Relaxed structures: Eu on ZnS(110)

The contact is strained to fit the semiconductor's face, in one or more orientations, and the learned potential PET-MAD chose the terminations. DFT then relaxed each cell, with the semiconductor's middle held.

A periodic cell with two interfaces (Eu31S61Zn55), relaxed in r2SCAN:
147
Lattice="7.6198 0 0 0 10.776 0 -3.0579 -3.2133 42.6513" pbc="T T T"
Zn 1.905 2.694 0
Zn 5.715 2.694 0
S 0 4.041 0
S 3.81 4.041 0
Zn 1.905 8.082 0
Zn 5.715 8.082 0
S 0 9.429 0
S 3.81 9.429 0
Zn 0 0 1.905
Zn 3.81 0 1.905
S 1.905 1.347 1.905
S 5.715 1.347 1.905
Zn 0 5.388 1.905
Zn 3.81 5.388 1.905
S 1.905 6.735 1.905
S 5.715 6.735 1.905
Zn 1.905 2.694 3.81
Zn 5.715 2.694 3.81
S 0 4.041 3.81
S 3.81 4.041 3.81
Zn 1.905 8.082 3.81
Zn 5.715 8.082 3.81
S 0 9.429 3.81
S 3.81 9.429 3.81
Zn -0.03 0.035 5.688
Zn 3.816 -0.007 5.708
S 1.906 1.358 5.73
Zn 0.002 5.395 5.726
Zn 3.819 5.37 5.742
S 5.704 6.715 5.721
S 5.698 1.39 5.775
S 1.92 6.731 5.755
S -0.095 9.385 7.484
Zn 1.908 2.791 7.58
S 3.802 9.363 7.629
Zn 5.773 2.725 7.723
S 0.017 4.13 7.692
S 3.857 4.087 7.702
Zn 5.716 7.941 7.702
Zn 1.798 8.078 7.67
Zn 3.851 0.382 9.004
S 1.896 1.386 9.472
S 5.651 1.473 9.768
Zn 0.235 5.205 9.839
S 5.707 6.787 9.78
S 1.556 7.29 9.856
Zn 4.255 4.902 9.96
Eu -0.003 -0.598 10.137
Zn 2.194 3.746 10.778
Zn 4.641 2.656 11.742
Eu 3.711 7.832 11.665
Zn 2.241 1.601 11.982
Zn 0.1 3.756 12.031
Eu 0.04 7.301 12.363
S 1.622 -0.636 12.539
Zn 5.522 4.878 12.565
S 5.646 9.246 13.285
Eu -0.511 0.989 13.858
S 2.373 6.678 13.902
Eu 2.81 3.899 14.1
Zn -0.424 4.76 14.307
Eu 3.463 -0.139 14.683
Eu 4.988 7.081 15.269
S 1.512 1.712 15.842
S 5.483 0.873 16.585
Eu 1.409 6.423 16.629
S 4.007 4.815 16.799
S 2.889 8.784 16.779
Eu -0.794 3.295 16.987
Eu 0.576 -0.475 17.611
S -0.948 7.844 17.567
Eu 3.199 2.455 18.024
Eu 4.711 -1.066 18.644
Eu 5.248 5.944 19.134
Eu -1.28 1.773 20.745
Eu 2.44 0.901 21.151
Eu 0.999 4.733 21.286
Eu 4.626 4.78 22.35
Eu -1.093 8.826 22.618
Eu 2.757 8.162 22.959
Eu 0.742 1.126 24.24
Eu 4.561 1.117 24.325
S -1.127 -0.694 25.369
S 2.645 -0.738 25.363
Eu 2.687 4.579 25.364
Eu -1.16 4.554 25.462
Eu 0.747 8.136 26.359
Eu 4.578 8.275 26.524
S 0.779 2.792 26.567
S 4.558 2.753 26.721
S 2.683 6.401 27.639
S -1.175 6.422 27.684
Eu 2.649 0.881 27.816
Eu -1.087 1.002 27.968
Eu 0.75 4.686 28.822
S 4.596 -0.935 28.919
Eu 4.574 4.58 28.967
Eu 2.596 8.206 30.146
Eu -1.149 8.086 30.173
Zn 2.054 2.544 30.424
Zn 0.752 0.489 30.593
Zn -0.813 2.679 30.649
S 0.758 6.284 31.225
S 4.479 6.328 31.203
Zn 2.624 4.78 31.39
Zn 3.195 0.496 31.548
Zn -1.63 0.344 31.574
Zn 0.804 2.011 32.901
S -1.208 -1.785 33.031
S 2.682 -1.751 33.016
Zn 4.629 2.077 33.092
S -1.121 3.437 33.051
Zn 0.756 7.643 33.152
Zn 4.529 7.585 33.196
S 2.713 3.472 33.304
Zn -1.13 4.82 34.918
Zn -1.141 -0.508 35.044
Zn 2.654 -0.514 35.042
S 0.76 0.813 34.982
S 0.752 6.243 35.003
S 4.593 6.215 35.042
S 4.567 0.801 35.081
Zn 2.67 4.899 35.104
S -1.141 -1.869 36.934
S 2.661 -1.881 36.931
Zn 0.742 2.159 36.897
Zn 4.578 2.194 36.941
S -1.141 3.541 36.906
Zn 0.752 7.555 36.934
Zn 4.578 7.565 36.94
S 2.651 3.512 36.971
Zn -1.153 -0.519 38.841
Zn 2.657 -0.519 38.841
S 0.752 0.828 38.841
S 4.562 0.828 38.841
Zn -1.153 4.869 38.841
Zn 2.657 4.869 38.841
S 0.752 6.216 38.841
S 4.562 6.216 38.841
S -1.153 -1.866 40.746
S 2.657 -1.866 40.746
Zn 0.752 2.175 40.746
Zn 4.562 2.175 40.746
S -1.153 3.522 40.746
S 2.657 3.522 40.746
Zn 0.752 7.563 40.746
Zn 4.562 7.563 40.746

A periodic cell with two interfaces (Eu21S42Zn34), relaxed in r2SCAN:
97
Lattice="3.8099 5.388 0 -7.6198 5.388 0 3.597 0.3037 37.7009" pbc="T T T"
Zn -1.905 2.694 0
Zn 1.905 2.694 0
S -3.81 4.041 0
S 0 4.041 0
Zn -1.905 8.082 0
S -3.81 9.429 0
Zn -3.81 5.388 1.905
Zn 0 5.388 1.905
Zn 3.81 5.388 1.905
S -5.715 6.735 1.905
S -1.905 6.735 1.905
S 1.905 6.735 1.905
Zn -1.905 2.694 3.81
Zn 1.905 2.694 3.81
S -3.81 4.041 3.81
S 0 4.041 3.81
Zn -1.905 8.082 3.81
S -3.81 9.429 3.81
Zn -3.862 5.44 5.7
Zn -0.002 5.45 5.682
S -5.783 6.723 5.748
Zn 3.85 5.233 5.818
S -1.932 6.759 5.756
S 1.964 6.754 5.799
Zn -1.877 3.255 7.143
S -3.909 4.063 7.598
S 0.052 4.241 7.642
Zn 1.764 2.613 7.712
S -3.885 9.31 7.748
Zn -1.968 7.929 7.826
Eu 2.061 5.961 9.071
S 1.012 1.627 9.717
Zn -3.341 4.864 9.782
S -1.941 6.769 9.842
Zn -5.745 4.994 10.305
S -2.17 2.999 10.684
S 1.92 4.648 11.587
Eu -4.13 7.641 11.657
Eu -0.823 5.211 12.095
Eu -0.352 1.53 12.378
Eu -0.416 9.065 12.557
S -5.59 6.006 13.883
S -2.008 7.231 13.875
Zn 1.871 4.718 14.072
S -1.837 3.416 14.297
Eu -3.077 9.379 15.559
Eu -3.348 5.489 15.708
Eu 0.355 6.884 15.717
Eu 0.556 2.527 15.79
Eu 2.452 5.414 18.727
Eu 2.465 1.393 18.973
Eu -1.345 4.077 18.971
Eu -1.366 8.109 18.991
Eu 4.054 4.081 21.998
Eu 0.495 2.621 22.117
Eu 0.646 6.635 22.098
Eu -3.269 5.329 22.209
S -1.139 8.614 23.121
S 2.898 2.082 23.688
S -0.704 4.715 23.68
S 2.963 6.165 23.853
Eu 5.413 5.577 25.322
Eu -1.942 6.82 25.363
Eu 1.802 4.18 25.505
Eu 2.299 8.325 25.857
S 0.114 9.911 26.239
Zn 4.203 3.445 27.285
Zn -0.18 5.282 27.741
S 1.728 1.835 27.854
Zn -3.994 5.705 28.199
Zn 3.618 5.678 28.155
S 1.673 6.889 28.192
S -2.131 7.131 28.244
Zn 1.656 3.03 29.991
S -0.25 4.337 30.014
Zn 1.698 8.331 30.023
S -0.203 9.748 30.086
S 3.603 4.359 30.15
Zn -2.095 8.417 30.187
S 1.695 1.677 31.936
Zn -0.201 5.646 31.93
Zn -4.027 5.703 31.982
Zn 3.586 5.739 32.016
S -2.102 7.014 32.022
S 1.669 7.044 31.99
Zn 1.692 2.998 33.891
S -0.213 4.345 33.891
S 3.597 4.345 33.891
Zn -2.118 8.386 33.891
Zn 1.692 8.386 33.891
S -0.213 9.733 33.891
S 1.692 1.651 35.796
Zn -4.023 5.692 35.796
Zn -0.213 5.692 35.796
Zn 3.597 5.692 35.796
S -2.118 7.039 35.796
S 1.692 7.039 35.796
